Relaxed point defects in Zn2TiO4 (I-42d)

Each is one defect in a periodic cell, named by the atoms that it adds and removes. Nearby atoms may have rearranged, and its site needn't be the most stable one. Unless it was free, the lattice is the bulk crystal's, which may come from another functional.

One interstitial Ti atom (O32Ti9Zn16, charge +4), loosely relaxed in r2SCAN:
57
Lattice="0 7.1274 -6.9019 7.1274 0 -6.9019 -7.1274 0 -6.9019" pbc="T T T"
Zn 1.736 6.232 -18.076
O 0.049 5.067 -18.03
O -2.012 6.846 -16.8
Ti 3.542 7.045 -15.572
Zn -1.584 5.055 -15.169
Zn 1.49 4.548 -15.006
O -0.095 1.447 -14.797
O 3.261 5.421 -14.793
O 0.091 5.784 -14.795
O -3.465 5.624 -14.593
O -1.405 3.816 -13.277
O 1.765 3.519 -13.179
Zn 3.598 4.463 -13.226
O -1.516 6.95 -12.77
Zn -2.624 5.368 -12.714
O 5.675 6.965 -12.61
Ti 0.146 3.644 -12.223
O 3.686 1.996 -11.426
Ti 5.446 5.692 -11.356
O -3.41 2.098 -11.312
O -3.813 5.085 -11.285
O 3.57 5.06 -11.322
Zn -1.686 1.387 -11.208
O 0.022 2.158 -11.166
Zn 1.825 6.202 -11.188
O 0.243 5.066 -11.13
Ti 3.549 3.404 -10.312
Ti -3.609 3.593 -10.26
O 2.026 0.228 -9.652
O -2.02 6.925 -9.617
O -5.228 3.315 -9.467
Zn -0.896 5.312 -9.532
Zn 0.925 1.816 -9.419
O 5.115 3.579 -9.4
O -2.01 3.71 -9.352
O 2.081 3.401 -9.299
Ti -3.488 0.076 -8.694
O 0.224 5.548 -7.93
O -0.134 1.657 -7.773
O -3.322 1.564 -7.691
Zn 5.352 2.384 -7.743
Zn -1.716 2.748 -7.72
Zn 1.91 4.556 -7.745
O 3.758 1.373 -7.572
Ti 0.046 7.043 -6.944
Ti 0.036 0.112 -6.783
O 1.6 3.43 -6.18
Zn -4.523 1.677 -6.122
O -5.564 0.058 -5.971
Zn 2.665 1.774 -6.026
O -1.612 3.937 -5.98
O 1.615 0.13 -5.87
Ti 0.063 3.456 -5.25
Zn -1.826 0.9 -4.286
O -0.144 1.94 -4.309
O 2.088 0.112 -2.675
Zn 0.883 1.676 -2.666

One interstitial Ti atom (O32Ti9Zn16, charge +3, atomic moments summing to 0.9 μB), loosely relaxed in r2SCAN:
57
Lattice="0 7.1274 -6.9019 7.1274 0 -6.9019 -7.1274 0 -6.9019" pbc="T T T"
Zn 1.733 6.205 -18.071
O 0.125 5.028 -18.036
O -2.06 6.902 -16.735
Ti 3.546 7.056 -15.57
Zn -1.584 5.13 -15.24
Zn 1.513 4.515 -14.995
O -0.091 1.482 -14.769
O 3.258 5.449 -14.762
O 0.114 5.762 -14.793
O -3.475 5.611 -14.593
O -1.399 3.835 -13.278
O 1.762 3.526 -13.172
Zn 3.619 4.483 -13.203
O -1.509 6.95 -12.777
Zn -2.63 5.364 -12.747
O 5.727 6.961 -12.613
Ti 0.135 3.648 -12.218
O 3.681 1.992 -11.415
O -3.361 2.134 -11.381
O 3.5 5.025 -11.293
O -3.778 5.105 -11.278
Ti 5.432 5.592 -11.298
Zn -1.684 1.273 -11.245
O -0.006 2.175 -11.16
Zn 1.818 6.211 -11.184
O 0.234 5.077 -11.128
Ti 3.532 3.393 -10.292
Ti -3.579 3.584 -10.293
O 2.034 0.225 -9.654
O -2.016 6.934 -9.615
O -5.176 3.295 -9.457
Zn -0.891 5.321 -9.518
Zn 0.907 1.804 -9.443
O 5.116 3.606 -9.404
O -2.001 3.718 -9.359
O 2.062 3.385 -9.279
Ti -3.506 0.091 -8.68
O 0.224 5.566 -7.93
O -0.146 1.62 -7.809
O -3.33 1.576 -7.665
Zn 5.356 2.418 -7.737
Zn -1.719 2.734 -7.735
Zn 1.892 4.562 -7.738
O 3.757 1.405 -7.601
Ti 0.034 7.057 -6.916
Ti 0.041 0.102 -6.795
O 1.584 3.416 -6.195
Zn -4.535 1.682 -6.111
O -5.55 0.055 -5.958
Zn 2.661 1.783 -6.046
O -1.612 3.884 -6.043
O 1.614 0.141 -5.874
Ti 0.042 3.457 -5.249
Zn -1.825 0.899 -4.293
O -0.156 1.942 -4.282
O 2.073 0.133 -2.687
Zn 0.872 1.689 -2.65

O in place of one Zn atom (O33Ti8Zn15, charge +2), loosely relaxed in r2SCAN:
56
Lattice="0 7.1274 -6.9019 7.1274 0 -6.9019 -7.1274 0 -6.9019" pbc="T T T"
O 0.211 5.133 -18.055
Zn 1.874 6.069 -17.816
O -2.053 6.851 -16.62
Zn -0.966 5.242 -16.468
Ti -3.582 7.088 -15.631
O 0.177 5.548 -14.921
O -0.117 1.575 -14.741
Zn 1.815 4.465 -14.595
O 3.424 5.622 -14.502
O -3.828 5.669 -14.476
Ti 0.003 7.095 -13.945
Ti 0.083 0.107 -13.727
O -1.504 3.77 -13.157
Zn -2.651 5.34 -12.962
Zn 4.55 5.391 -12.951
O 1.556 3.643 -12.877
O -1.512 6.943 -12.912
O 5.686 6.993 -12.819
O 2.596 1.51 -12.685
Ti -0.053 3.641 -12.048
O 3.429 1.664 -11.619
O 3.381 5.157 -11.371
O -3.393 2.048 -11.315
O -3.677 5.055 -11.325
Zn 1.689 6.21 -11.284
Zn -1.788 0.943 -11.205
O -0.142 2.01 -11.174
O 0.053 5.152 -11.008
Ti 3.456 3.546 -10.609
Ti -3.516 3.552 -10.283
O 4.951 3.619 -9.574
O -2.04 7.039 -9.6
O 2.053 0.232 -9.517
Zn -6.13 1.807 -9.466
Zn 0.883 1.805 -9.528
O 2.054 3.424 -9.483
Zn -0.943 5.402 -9.358
O -5.076 3.451 -9.331
O -1.988 3.756 -9.284
Ti 3.587 0.05 -8.54
O -0.212 1.528 -7.968
O -3.355 1.504 -7.834
Zn 5.325 2.676 -7.842
Zn 1.793 4.459 -7.823
O 0.232 5.727 -7.801
Zn -1.824 2.617 -7.699
O 3.755 1.561 -7.548
O 1.47 3.371 -6.248
O -1.59 3.698 -6.093
O 1.475 0.17 -5.977
Zn 2.601 1.787 -5.992
O -5.329 0.377 -5.623
Ti 0.004 3.56 -5.187
Zn -1.525 0.716 -4.346
O -0.154 2.062 -4.139
O 1.997 0.15 -2.786

O in place of one Zn atom (O33Ti8Zn15, charge -2), loosely relaxed in r2SCAN:
56
Lattice="0 7.1274 -6.9019 7.1274 0 -6.9019 -7.1274 0 -6.9019" pbc="T T T"
O 0.116 5.088 -17.863
O -2.178 6.954 -16.476
Zn -1.063 5.394 -16.303
O -0.253 1.531 -14.869
O 0.176 5.675 -14.818
Zn -1.801 2.67 -14.637
Zn 1.779 4.485 -14.635
O -3.65 5.613 -14.525
O 3.428 5.606 -14.545
O 1.402 3.545 -13.056
O -1.552 3.75 -13.055
Zn 4.55 5.394 -12.95
Zn -2.716 5.325 -12.85
O -5.513 6.519 -12.786
O -1.594 6.992 -12.834
O 5.713 6.974 -12.786
Ti -0.014 3.574 -12.051
O 3.428 5.119 -11.404
O -3.371 2.014 -11.314
O 3.714 2.107 -11.217
O -3.645 4.907 -11.173
Zn 1.824 6.193 -11.239
Zn -1.756 0.878 -11.147
O -0.12 1.954 -11.114
O 0.175 5.167 -11.12
Zn -5.264 5.95 -10.913
Ti 3.527 3.599 -10.338
Ti -3.494 3.377 -10.104
O -2.083 7.015 -9.675
O 2.049 0.177 -9.568
Zn -0.927 5.46 -9.574
Zn -6.235 1.824 -9.486
Zn 0.959 1.82 -9.518
O -5.217 3.5 -9.405
O -1.842 3.781 -9.387
O 1.998 3.454 -9.294
O 5.06 3.745 -9.319
Ti 3.585 0.033 -8.599
Ti -3.703 0.157 -8.509
O -3.358 1.929 -8.275
O 0.153 5.698 -7.983
O -0.131 1.523 -7.899
Zn -1.686 2.699 -7.752
Zn 1.805 4.61 -7.715
O 3.732 1.523 -7.556
Ti -7.02 0.045 -6.931
Ti -0.02 0.018 -6.876
O -5.107 0.562 -6.722
O -1.449 3.793 -6.181
O 1.523 3.445 -6.149
Zn 2.624 1.836 -5.983
O 1.518 0.213 -5.896
Ti 0.018 3.605 -5.119
Zn -1.878 1.009 -4.38
O -0.19 2.039 -4.21
O 2.001 0.199 -2.758

O in place of one Zn atom (O33Ti8Zn15, charge +1, atomic moments summing to 0.9 μB), loosely relaxed in r2SCAN:
56
Lattice="0 7.1274 -6.9019 7.1274 0 -6.9019 -7.1274 0 -6.9019" pbc="T T T"
O 0.206 5.122 -18.059
Zn 1.878 6.045 -17.8
O -2.047 6.85 -16.647
Zn -0.984 5.244 -16.479
Ti -3.576 7.102 -15.655
O 0.161 5.576 -14.941
O -0.112 1.56 -14.741
Zn 1.796 4.487 -14.605
O 3.43 5.625 -14.498
O -3.792 5.66 -14.51
Ti -0.001 7.105 -13.945
Ti 0.106 0.113 -13.699
O -1.51 3.778 -13.167
Zn -2.658 5.35 -12.967
O 1.513 3.672 -12.901
Zn 4.549 5.39 -12.941
O -1.506 6.952 -12.902
O 5.688 6.995 -12.822
O 2.621 1.471 -12.631
Ti -0.049 3.65 -12.053
O 3.451 1.649 -11.537
O 3.376 5.132 -11.372
O -3.395 2.054 -11.324
O -3.669 5.043 -11.32
Zn 1.682 6.19 -11.297
Zn -1.784 0.961 -11.203
O -0.145 2.018 -11.172
O 0.052 5.158 -10.996
Ti 3.454 3.53 -10.593
Ti -3.514 3.544 -10.271
O 4.958 3.605 -9.569
O -2.039 7.042 -9.593
O 2.049 0.215 -9.499
Zn -6.121 1.799 -9.467
Zn 0.882 1.796 -9.541
O 2.053 3.415 -9.469
O -5.098 3.467 -9.349
O -1.993 3.773 -9.28
Zn -0.937 5.408 -9.35
Ti 3.59 0.05 -8.534
O -0.202 1.54 -7.965
O -3.387 1.522 -7.913
Zn 5.341 2.676 -7.834
Zn 1.814 4.482 -7.821
O 0.245 5.74 -7.789
Zn -1.837 2.608 -7.705
O 3.762 1.566 -7.549
O 1.471 3.376 -6.255
O -1.597 3.69 -6.087
O 1.485 0.168 -5.989
Zn 2.601 1.79 -5.994
O -5.316 0.32 -5.593
Ti 0.001 3.554 -5.194
Zn -1.569 0.743 -4.343
O -0.156 2.059 -4.143
O 1.993 0.149 -2.814

O in place of one Zn atom (O33Ti8Zn15, charge -1, atomic moments summing to 0.9 μB), relaxed in r2SCAN:
56
Lattice="0 7.1274 -6.9019 7.1274 0 -6.9019 -7.1274 0 -6.9019" pbc="T T T"
O 0.122 5.086 -17.931
O -2.095 6.893 -16.609
Zn -0.988 5.333 -16.332
O -0.259 1.554 -14.897
O 0.187 5.635 -14.817
Zn 1.785 4.449 -14.597
O 3.414 5.575 -14.556
O -3.783 5.799 -14.416
Ti 0.015 0.087 -13.851
O 1.399 3.438 -13.06
O -1.558 3.764 -13.071
Zn 4.508 5.33 -12.967
Zn -2.665 5.37 -12.868
O 5.608 6.98 -12.895
O -1.54 6.998 -12.822
O -5.746 7.009 -12.427
Ti -0.027 3.572 -12.054
O 3.4 5.089 -11.422
O -3.376 2.005 -11.311
Zn 1.815 6.189 -11.262
Zn -1.757 0.891 -11.245
O 3.736 2.056 -11.218
O -3.629 4.91 -11.222
O -0.152 1.967 -11.117
O 0.186 5.144 -11.104
Zn -5.244 5.817 -10.775
Ti 3.514 3.565 -10.371
Ti -3.471 3.398 -10.137
O -2.043 6.992 -9.631
O 2.061 0.144 -9.539
Zn -6.193 1.836 -9.507
Zn 0.962 1.776 -9.543
Zn -0.883 5.439 -9.531
O -5.183 3.52 -9.408
O -1.849 3.782 -9.369
O 1.987 3.427 -9.328
O 5.001 3.788 -9.298
Ti -3.586 0.115 -8.7
Ti 3.602 0.019 -8.577
O -3.35 1.835 -8.26
O -0.129 1.498 -7.927
O 0.221 5.72 -7.916
Zn -1.688 2.655 -7.769
Zn 1.841 4.566 -7.777
Zn 5.297 2.685 -7.748
O 3.721 1.536 -7.568
Ti 0.01 0.004 -6.895
O -5.176 0.731 -6.407
O 1.544 3.466 -6.181
O -1.46 3.765 -6.208
Zn 2.623 1.841 -5.993
O 1.539 0.209 -5.912
Ti 0.022 3.587 -5.171
Zn -1.835 0.981 -4.342
O -0.169 2.055 -4.209
O 1.997 0.188 -2.775

O in place of one Zn atom (O33Ti8Zn15, charge -3, atomic moments summing to 0.9 μB), loosely relaxed in r2SCAN:
56
Lattice="0 7.1274 -6.9019 7.1274 0 -6.9019 -7.1274 0 -6.9019" pbc="T T T"
Zn 1.646 6.172 -18.118
O 0.078 4.926 -17.967
O -2.08 6.904 -16.617
Zn -1.012 5.304 -16.41
Ti -3.583 7.104 -15.556
O -0.193 1.585 -14.808
O 0.061 5.564 -14.815
Zn 1.786 4.558 -14.664
O 3.348 5.729 -14.709
O -3.763 5.6 -14.488
Ti -0.029 7.097 -13.839
O 1.432 3.558 -13.085
O -1.603 3.734 -13.056
Zn 4.378 5.417 -13.082
Zn -2.674 5.375 -12.915
O -1.515 6.944 -12.786
O 5.543 6.987 -12.847
Ti -0.019 3.557 -12.105
O 3.395 5.01 -11.458
O -3.466 2.043 -11.409
O -3.821 5.094 -11.353
Zn -1.826 0.94 -11.252
Zn 1.787 6.087 -11.233
O -0.218 2.022 -11.083
O 0.13 5.076 -11.083
O 3.587 1.528 -10.486
Ti 3.632 3.405 -10.467
Ti -3.614 3.557 -10.383
O -1.959 6.895 -9.603
O 1.76 0.014 -9.536
Zn 0.932 1.798 -9.536
Zn -0.938 5.284 -9.474
Zn -6.148 1.762 -9.437
O 2.029 3.42 -9.441
O -2.066 3.696 -9.449
O -5.088 3.411 -9.329
O 4.957 3.76 -9.258
Ti 3.508 0.161 -8.869
O 0.266 5.666 -8.026
O -0.21 1.506 -7.917
O -3.363 1.491 -7.807
Zn -1.855 2.62 -7.785
Zn 1.781 4.456 -7.794
Zn 5.279 2.604 -7.722
O 3.652 1.505 -7.616
Ti -0.03 7.126 -6.942
O -1.347 4.094 -6.636
O 1.371 3.349 -6.224
Zn 2.494 1.758 -6.052
O -5.764 0.027 -5.895
O 1.5 0.077 -5.94
Ti -0.207 3.466 -5.206
O -2.15 2.867 -5.023
Zn -1.765 0.96 -4.293
O 0.011 1.911 -4.197
O 2.05 0.143 -2.802

O in place of one Ti atom (O33Ti7Zn16, charge +2, atomic moments summing to 1.7 μB), loosely relaxed in r2SCAN:
56
Lattice="0 7.1274 -6.9019 7.1274 0 -6.9019 -7.1274 0 -6.9019" pbc="T T T"
O 0.124 5.162 -18.025
O -2.115 6.951 -16.509
Zn -0.92 5.393 -16.368
Ti -3.632 7.11 -15.458
O 0.213 5.629 -14.827
Zn 1.789 4.488 -14.694
O -0.384 1.474 -14.564
O 3.419 5.602 -14.606
O -3.8 5.625 -14.394
Ti 0.031 7.11 -13.787
O 1.515 3.409 -13.09
Zn 4.523 5.432 -13.061
Zn 2.689 1.871 -12.955
O -1.526 3.753 -12.991
Zn -2.625 5.37 -12.835
O -1.501 6.962 -12.803
Ti 0.022 3.539 -12.039
O 3.929 2.231 -11.481
O 3.555 5.167 -11.437
O -3.41 1.944 -11.348
O -3.758 5.064 -11.282
Zn -5.344 6.21 -11.273
Zn 1.81 6.116 -11.16
Zn -1.729 1.032 -11.072
O -0.066 1.968 -11.078
O 0.199 5.01 -10.964
Ti -3.663 3.485 -10.376
Ti 3.651 3.653 -10.377
O 2.127 0.216 -9.734
O -1.941 6.983 -9.626
Zn 1.062 1.83 -9.471
O -2.106 3.631 -9.452
Zn -1.035 5.264 -9.476
O 2.128 3.478 -9.366
O -5.185 3.306 -9.344
O 5.105 3.778 -9.284
Ti 3.601 0.004 -8.704
Zn -1.712 2.471 -7.978
O -0.045 1.536 -7.88
O 3.631 1.518 -7.67
Zn 1.798 4.428 -7.686
O -3.363 1.545 -7.649
Zn 5.096 2.762 -7.642
O -0.229 4.86 -7.615
O 6.653 0.257 -7.042
O -1.116 4.074 -6.691
O 5.584 0.161 -6.189
O -5.313 0.133 -5.993
Zn 2.625 1.653 -6.011
O 1.646 3.374 -6.02
O 1.507 0.093 -5.823
Ti 0.102 3.611 -5.15
Zn -1.751 0.935 -4.332
O -0.195 2.144 -4.13
O 1.916 0.048 -2.605
Zn 0.882 1.673 -2.55

O in place of one Ti atom (O33Ti7Zn16, charge +4), loosely relaxed in r2SCAN:
56
Lattice="0 7.1274 -6.9019 7.1274 0 -6.9019 -7.1274 0 -6.9019" pbc="T T T"
O 0.106 5.206 -18.023
O -2.158 6.915 -16.451
Zn -0.897 5.37 -16.337
Ti 3.579 7.122 -15.642
O 0.231 5.646 -14.809
Zn 1.778 4.462 -14.694
O 3.391 5.594 -14.629
O -0.377 1.361 -14.532
O -4.172 5.985 -13.97
O 1.472 3.294 -13.152
Zn 4.457 5.45 -13.068
O -4.978 6.918 -13.146
O -1.559 3.733 -13.021
O -1.558 7.016 -12.852
Zn -2.518 5.376 -12.676
Ti -0.002 3.492 -12.07
O 3.857 2.209 -11.467
O 3.515 5.148 -11.451
O -3.417 1.907 -11.296
Zn -5.333 6.171 -11.288
O -3.723 5.056 -11.226
Zn 1.78 6.105 -11.177
O -0.064 1.925 -11.091
Zn -1.73 1.022 -10.998
O 0.182 4.98 -11.026
Ti 3.608 3.654 -10.374
Ti -3.648 3.466 -10.34
O 2.144 0.246 -9.827
O -1.93 7.009 -9.623
Zn 1.074 1.834 -9.48
O -2.065 3.632 -9.46
Zn -1.044 5.283 -9.542
O -5.213 3.312 -9.362
O 2.098 3.534 -9.321
O 5.011 3.847 -9.223
Ti -3.658 0.082 -8.57
Zn -1.664 2.521 -7.971
O -0.019 1.574 -7.875
O 3.606 1.479 -7.66
O -3.379 1.646 -7.74
Zn 5.071 2.715 -7.658
Zn 1.706 4.371 -7.655
O -0.263 4.956 -7.597
Ti 0.028 0.009 -6.887
O 6.723 0.232 -6.909
O -1.106 4.161 -6.692
O 5.627 0.127 -6.143
Zn -4.412 1.815 -6.086
Zn 2.629 1.653 -5.981
O 1.653 3.399 -5.978
O 1.472 0.125 -5.795
Ti 0.093 3.643 -5.125
Zn -1.782 0.95 -4.339
O -0.262 2.186 -4.112
O 1.911 0.058 -2.609
Zn 0.875 1.685 -2.616

O in place of one Ti atom (O33Ti7Zn16, charge -2), loosely relaxed in r2SCAN:
56
Lattice="0 7.1274 -6.9019 7.1274 0 -6.9019 -7.1274 0 -6.9019" pbc="T T T"
O 0.189 5.248 -18.009
Zn -0.935 5.463 -16.388
O -2.188 6.949 -16.333
Ti 3.557 7.113 -15.667
Ti -3.693 7.125 -15.107
O 0.24 5.638 -14.82
Zn 1.838 4.505 -14.651
O -3.677 5.28 -14.632
O 3.458 5.63 -14.575
O -0.306 0.564 -13.484
Zn 4.885 5.395 -13.186
O 1.486 3.349 -13.107
O -1.527 3.739 -13.041
Zn -2.745 5.334 -12.912
O -1.564 6.943 -12.853
Ti -0.005 3.525 -12.05
Zn -5.321 6.328 -11.598
O 3.545 5.179 -11.501
O -3.48 1.944 -11.373
O -3.855 4.966 -11.365
O 3.764 2.127 -11.299
O 0.237 5.082 -11.116
Zn 1.908 6.199 -11.134
Zn -1.829 0.949 -10.983
O -0.183 2.04 -10.985
Ti -3.699 3.461 -10.354
Ti 3.66 3.705 -10.396
O 2.078 0.146 -9.824
O -2.085 6.907 -9.793
Zn 1.087 1.817 -9.505
O -2.133 3.701 -9.527
Zn -0.933 5.344 -9.547
O 2.115 3.474 -9.441
O 5.208 3.746 -9.393
O -5.217 3.301 -9.288
Zn -6.279 1.617 -9.244
O 6.565 1.329 -7.85
O -0.04 1.514 -7.923
O -0.276 4.813 -7.867
Zn -1.463 2.925 -7.823
Zn 1.607 4.544 -7.756
O 3.587 1.522 -7.741
O -3.172 1.737 -7.716
Zn 5.155 2.721 -7.729
Ti -0.005 0.002 -6.901
O -4.694 0.049 -6.313
Zn 2.576 1.738 -6.082
Zn -4.3 1.922 -6.107
O 1.46 3.342 -6.087
O 5.551 0.143 -5.984
O -1.545 3.601 -5.9
O 1.463 0.145 -5.821
Ti 0.029 3.574 -4.988
Zn -1.769 0.996 -4.391
O -0.135 2.01 -3.999
O 2.015 0.066 -2.51

O in place of one Ti atom (O33Ti7Zn16, charge +3, atomic moments summing to 0.9 μB), loosely relaxed in r2SCAN:
56
Lattice="0 7.1274 -6.9019 7.1274 0 -6.9019 -7.1274 0 -6.9019" pbc="T T T"
O 0.11 5.209 -18.03
O -2.157 6.932 -16.459
Zn -0.899 5.388 -16.351
Ti 3.58 7.122 -15.642
O 0.225 5.639 -14.812
Zn 1.784 4.461 -14.677
O -0.396 1.448 -14.551
O 3.391 5.607 -14.621
O -4.121 5.953 -13.989
O -4.964 6.902 -13.175
O 1.501 3.305 -13.113
Zn 4.498 5.464 -13.073
O -1.544 3.737 -13.016
O -1.546 7.015 -12.841
Zn -2.513 5.37 -12.671
Ti 0.013 3.5 -12.059
O 3.865 2.211 -11.46
O 3.525 5.161 -11.45
O -3.42 1.9 -11.307
Zn -5.319 6.167 -11.317
O -3.735 5.032 -11.237
Zn 1.784 6.109 -11.169
Zn -1.723 1.004 -11.061
O -0.065 1.946 -11.078
O 0.18 4.992 -11.005
Ti 3.61 3.668 -10.377
Ti -3.661 3.452 -10.341
O 2.147 0.234 -9.843
O -1.935 6.986 -9.624
Zn 1.089 1.829 -9.486
O -2.083 3.632 -9.458
Zn -1.032 5.269 -9.492
O -5.212 3.301 -9.346
O 2.101 3.541 -9.326
O 5.004 3.869 -9.216
Ti -3.652 0.078 -8.569
Zn -1.656 2.519 -7.976
O -0.015 1.552 -7.891
O 3.579 1.504 -7.694
O -3.367 1.637 -7.73
Zn 5.068 2.718 -7.652
Zn 1.688 4.377 -7.653
O -0.267 4.906 -7.584
Ti 0.027 0.002 -6.89
O 6.69 0.285 -6.943
O -1.134 4.094 -6.667
O 5.564 0.178 -6.165
Zn -4.408 1.799 -6.078
Zn 2.634 1.649 -5.996
O 1.64 3.38 -5.981
O 1.474 0.119 -5.797
Ti 0.085 3.636 -5.124
Zn -1.778 0.947 -4.325
O -0.26 2.188 -4.097
O 1.908 0.061 -2.601
Zn 0.846 1.683 -2.557

O in place of one Ti atom (O33Ti7Zn16, charge +1, atomic moments summing to 0.9 μB), loosely relaxed in r2SCAN:
56
Lattice="0 7.1274 -6.9019 7.1274 0 -6.9019 -7.1274 0 -6.9019" pbc="T T T"
O 0.131 5.135 -17.993
O -2.116 6.978 -16.514
Zn -0.955 5.391 -16.362
Ti -3.629 7.096 -15.448
O 0.207 5.628 -14.829
Zn 1.793 4.479 -14.688
O 3.405 5.619 -14.591
O -0.302 1.564 -14.546
O -3.701 5.511 -14.518
Ti 0.023 7.104 -13.785
Zn 4.575 5.522 -13.065
O 1.546 3.462 -13.039
O -1.528 3.769 -13.005
Zn 2.577 1.811 -12.939
Zn -2.663 5.364 -12.858
O -1.506 6.945 -12.798
Ti 0.012 3.564 -12.04
O 3.885 2.211 -11.485
O -3.402 1.969 -11.351
O 3.575 5.166 -11.447
Zn -5.392 6.27 -11.355
O -3.8 5.071 -11.308
Zn 1.829 6.117 -11.162
Zn -1.714 1.004 -11.144
O -0.095 2.036 -11.031
O 0.196 5.037 -10.958
Ti -3.682 3.503 -10.381
Ti 3.643 3.648 -10.384
O 2.108 0.204 -9.744
O -1.966 6.973 -9.637
Zn 1.055 1.826 -9.465
Zn -1.029 5.273 -9.458
O 2.124 3.469 -9.371
O -2.146 3.667 -9.42
O -5.187 3.289 -9.332
O 5.118 3.738 -9.316
Ti 3.586 0.008 -8.703
Zn -1.74 2.478 -7.97
O -0.069 1.528 -7.877
O 3.624 1.528 -7.681
Zn 5.168 2.702 -7.654
Zn 1.808 4.433 -7.678
O -3.358 1.519 -7.606
O -0.206 4.853 -7.628
O 6.792 0.275 -6.948
O -1.101 4.073 -6.689
O -5.314 0.073 -6.1
O 5.601 0.161 -6.121
Zn 2.64 1.652 -6.012
O 1.63 3.359 -6.027
O 1.506 0.095 -5.829
Ti 0.104 3.596 -5.13
Zn -1.773 0.937 -4.334
O -0.191 2.117 -4.128
O 1.943 0.068 -2.622
Zn 0.826 1.658 -2.461

O in place of one Ti atom (O33Ti7Zn16, charge -1, atomic moments summing to 0.9 μB), loosely relaxed in r2SCAN:
56
Lattice="0 7.1274 -6.9019 7.1274 0 -6.9019 -7.1274 0 -6.9019" pbc="T T T"
O 0.158 5.226 -18.022
Zn -0.959 5.435 -16.386
O -2.198 6.954 -16.376
Ti 3.554 7.124 -15.65
Ti -3.711 7.078 -15.166
O 0.213 5.635 -14.822
Zn 1.801 4.495 -14.669
O -0.402 1.461 -14.592
O -3.588 5.274 -14.647
O 3.415 5.626 -14.587
Ti 0.004 7.124 -13.798
O -0.351 0.291 -13.707
O -4.735 7.09 -13.197
O 1.505 3.376 -13.09
Zn 4.687 5.367 -13.108
O -1.53 3.762 -13.033
Zn -2.73 5.369 -12.882
O -1.547 6.969 -12.835
Ti -0.003 3.534 -12.063
Zn -5.326 6.286 -11.554
O 3.529 5.163 -11.462
O -3.429 1.986 -11.36
O 3.772 2.152 -11.336
O -3.794 4.975 -11.3
O -0.154 1.997 -11.055
O 0.219 5.067 -11.081
Zn 1.871 6.18 -11.147
Zn -1.798 0.948 -11.011
Ti 3.636 3.676 -10.36
Ti -3.625 3.478 -10.298
O 2.086 0.154 -9.821
O -2.036 6.969 -9.719
Zn 1.059 1.801 -9.517
Zn -0.915 5.369 -9.498
O 2.085 3.461 -9.403
O -2.045 3.715 -9.406
O 5.196 3.709 -9.38
Zn -6.263 1.642 -9.322
O -5.179 3.3 -9.303
O -0.067 1.508 -7.932
Zn -1.646 2.672 -7.797
O -0.068 5.257 -7.804
O 3.59 1.523 -7.717
O -3.306 1.68 -7.714
Zn 5.127 2.724 -7.693
Zn 1.71 4.573 -7.743
O 5.528 0.127 -6.097
Zn -4.416 1.835 -6.07
O 1.493 3.378 -6.133
O -1.502 3.659 -6.091
Zn 2.585 1.755 -6.048
O 1.48 0.152 -5.824
Ti 0.026 3.6 -5.078
Zn -1.771 1.006 -4.372
O -0.138 2.061 -4.058
O 1.983 0.052 -2.54

O in place of one Ti atom (O33Ti7Zn16, charge -3, atomic moments summing to 0.9 μB), loosely relaxed in r2SCAN:
56
Lattice="0 7.1274 -6.9019 7.1274 0 -6.9019 -7.1274 0 -6.9019" pbc="T T T"
O 0.137 5.221 -18.152
Zn -1.04 5.41 -16.489
O -2.227 6.96 -16.234
Ti 3.665 7.127 -15.713
O 0.132 2.282 -15.003
O 0.162 5.629 -14.905
Zn 1.142 3.936 -14.743
O 3.487 5.686 -14.7
O -3.573 5.348 -14.629
Ti 0.058 7.095 -13.83
Zn 4.301 5.221 -13.062
Zn 2.672 1.875 -12.959
O -1.423 3.725 -12.966
Zn -2.576 5.319 -12.975
O 1.544 3.478 -12.839
O -1.451 6.937 -12.829
O 5.263 6.928 -12.495
Ti 0 3.535 -11.847
Zn -5.312 6.289 -11.601
O -3.375 2.061 -11.366
O -3.653 5.182 -11.377
O 3.769 1.991 -11.31
O 3.405 5.111 -11.337
Zn 1.789 6.164 -11.104
O -0.178 1.933 -10.953
Zn -1.877 0.97 -10.814
O 0.188 5.063 -10.846
Ti -3.518 3.641 -10.415
Ti 3.631 3.557 -10.376
O 2.126 0.125 -9.846
O -1.823 7.017 -9.667
Zn 1.064 1.692 -9.464
O -5.019 3.502 -9.475
O 2.105 3.331 -9.395
O 5.12 3.717 -9.381
O -1.971 3.761 -9.438
Zn -0.804 5.395 -9.109
Ti -3.87 0.009 -8.211
O -0.069 1.533 -7.873
Zn -1.692 2.703 -7.826
O 3.752 1.502 -7.712
O -3.353 1.717 -7.703
Zn 5.452 2.503 -7.712
Zn 1.885 4.403 -7.749
O 0.032 4.791 -7.482
O 5.954 0.405 -6.583
O -4.883 0.036 -6.383
Zn 2.689 1.685 -6.054
O 1.744 3.358 -6.086
O -1.786 3.606 -6.077
O 1.556 0.077 -5.864
Ti 0.008 3.828 -5.563
O -0.107 2.225 -4.484
Zn -1.645 1.039 -4.386
Zn 0.912 1.862 -2.864
O 1.942 0.16 -2.612
